Relaxed structures: PdNiSn

Films of PdNiSn with (10-10) faces were cut to different thicknesses. Each has the bulk's composition, and bare surfaces. Indices refer to the conventional cell of the ordered crystal (P-62m). The in-plane lattice was held at the bulk's, and all atoms relaxed.

PdNiSn (P-62m), relaxed in r2SCAN (VASP):
{"group": "P-62m", "cell": {"a": 7.081, "c": 3.242}, "sites": [["Ni", "3f", 0, 0.2845, 0], ["Pd", "3g", 0, 0.6219, 0.5], ["Sn", "1b", 0, 0, 0.5], ["Sn", "2c", "1/3", "2/3", 0]]}

PdNiSn (P-62m), relaxed in PBEsol (VASP):
{"group": "P-62m", "cell": {"a": 7.083, "c": 3.167}, "sites": [["Ni", "3f", 0, 0.2876, 0], ["Pd", "3g", 0, 0.6246, 0.5], ["Sn", "1b", 0, 0, 0.5], ["Sn", "2c", "1/3", "2/3", 0]]}

The (10-10) surface of PdNiSn (P-62m), 6.1 Å film, relaxed in r2SCAN (VASP):
9
Lattice="7.08 0 0 0 3.2427 0 0 0 17.6037" pbc="T T F"
Pd 2.167 1.621 6.637
Sn 7.075 0 6.687
Ni 4.533 0 7.097
Ni 1.527 0 8.802
Sn 3.596 1.621 8.802
Pd 6.266 1.621 8.802
Ni 4.533 0 10.506
Sn 7.075 0 10.917
Pd 2.167 1.621 10.967

The (10-10) surface of PdNiSn (P-62m), 6.1 Å film, relaxed in PBEsol (VASP):
9
Lattice="7.0829 0 0 0 3.1676 0 0 0 17.6037" pbc="T T F"
Pd 2.192 1.584 6.636
Sn 7.08 0 6.679
Ni 4.539 0 7.074
Ni 1.493 0 8.802
Sn 3.591 1.584 8.802
Pd 6.249 1.584 8.802
Ni 4.539 0 10.53
Sn 7.08 0 10.924
Pd 2.192 1.584 10.968

The (10-10) surface of PdNiSn (P-62m), 12.2 Å film, relaxed in r2SCAN (VASP):
18
Lattice="7.08 0 0 0 3.2427 0 0 0 23.7254" pbc="T T F"
Sn 7.06 0 6.612
Pd 2.166 1.621 6.642
Ni 4.503 0 7.138
Pd 6.239 1.621 8.724
Ni 1.532 0 8.759
Sn 3.566 1.621 8.853
Ni 4.554 0 10.593
Sn 0.015 0 10.772
Pd 2.225 1.621 11.158
Pd 5.765 1.621 12.567
Sn 3.555 0 12.954
Ni 1.014 0 13.132
Sn 0.026 1.621 14.873
Ni 5.072 0 14.966
Pd 2.699 1.621 15.002
Ni 0.963 0 16.588
Sn 3.52 0 17.113
Pd 5.706 1.621 17.084

The (10-10) surface of PdNiSn (P-62m), 12.2 Å film, relaxed in PBEsol (VASP):
18
Lattice="7.0829 0 0 0 3.1676 0 0 0 23.7254" pbc="T T F"
Sn 7.073 0 6.613
Pd 2.197 1.584 6.64
Ni 4.514 0 7.103
Pd 6.223 1.584 8.73
Ni 1.506 0 8.765
Sn 3.565 1.584 8.848
Ni 4.562 0 10.604
Sn 0.007 0 10.781
Pd 2.225 1.584 11.134
Pd 5.766 1.584 12.591
Sn 3.548 0 12.945
Ni 1.021 0 13.121
Sn 0.024 1.584 14.877
Ni 5.047 0 14.96
Pd 2.682 1.584 14.996
Ni 0.973 0 16.622
Sn 3.532 0 17.112
Pd 5.739 1.584 17.085

The (10-10) surface of PdNiSn (P-62m), 18.4 Å film, relaxed in r2SCAN (VASP):
27
Lattice="7.08 0 0 0 3.2427 0 0 0 29.8471" pbc="T T F"
Sn 7.055 0 6.611
Pd 2.154 1.621 6.633
Ni 4.504 0 7.135
Pd 6.237 1.621 8.726
Ni 1.523 0 8.763
Sn 3.557 1.621 8.836
Ni 4.56 0 10.562
Sn 0.008 0 10.785
Pd 2.207 1.621 11.133
Pd 5.765 1.621 12.588
Sn 3.553 0 12.897
Ni 1.004 0 13.156
Ni 5.089 0 14.924
Sn 0.014 1.621 14.924
Pd 2.679 1.621 14.924
Ni 1.004 0 16.691
Sn 3.553 0 16.95
Pd 5.765 1.621 17.259
Pd 2.207 1.621 18.714
Sn 0.008 0 19.062
Ni 4.56 0 19.285
Sn 3.557 1.621 21.012
Ni 1.523 0 21.084
Pd 6.237 1.621 21.121
Ni 4.504 0 22.712
Sn 7.055 0 23.237
Pd 2.154 1.621 23.215

The (10-10) surface of PdNiSn (P-62m), 18.4 Å film, relaxed in PBEsol (VASP):
27
Lattice="7.0829 0 0 0 3.1676 0 0 0 29.8471" pbc="T T F"
Sn 7.072 0 6.611
Pd 2.19 1.584 6.629
Ni 4.515 0 7.092
Pd 6.225 1.584 8.731
Ni 1.501 0 8.767
Sn 3.563 1.584 8.829
Ni 4.57 0 10.577
Sn 0.003 0 10.792
Pd 2.213 1.584 11.109
Pd 5.767 1.584 12.607
Sn 3.546 0 12.894
Ni 1.011 0 13.14
Ni 5.059 0 14.924
Sn 0.007 1.584 14.924
Pd 2.656 1.584 14.924
Ni 1.011 0 16.707
Sn 3.546 0 16.953
Pd 5.767 1.584 17.24
Pd 2.213 1.584 18.738
Sn 0.003 0 19.055
Ni 4.57 0 19.27
Sn 3.563 1.584 21.018
Ni 1.501 0 21.08
Pd 6.225 1.584 21.117
Ni 4.515 0 22.755
Sn 7.072 0 23.236
Pd 2.19 1.584 23.218
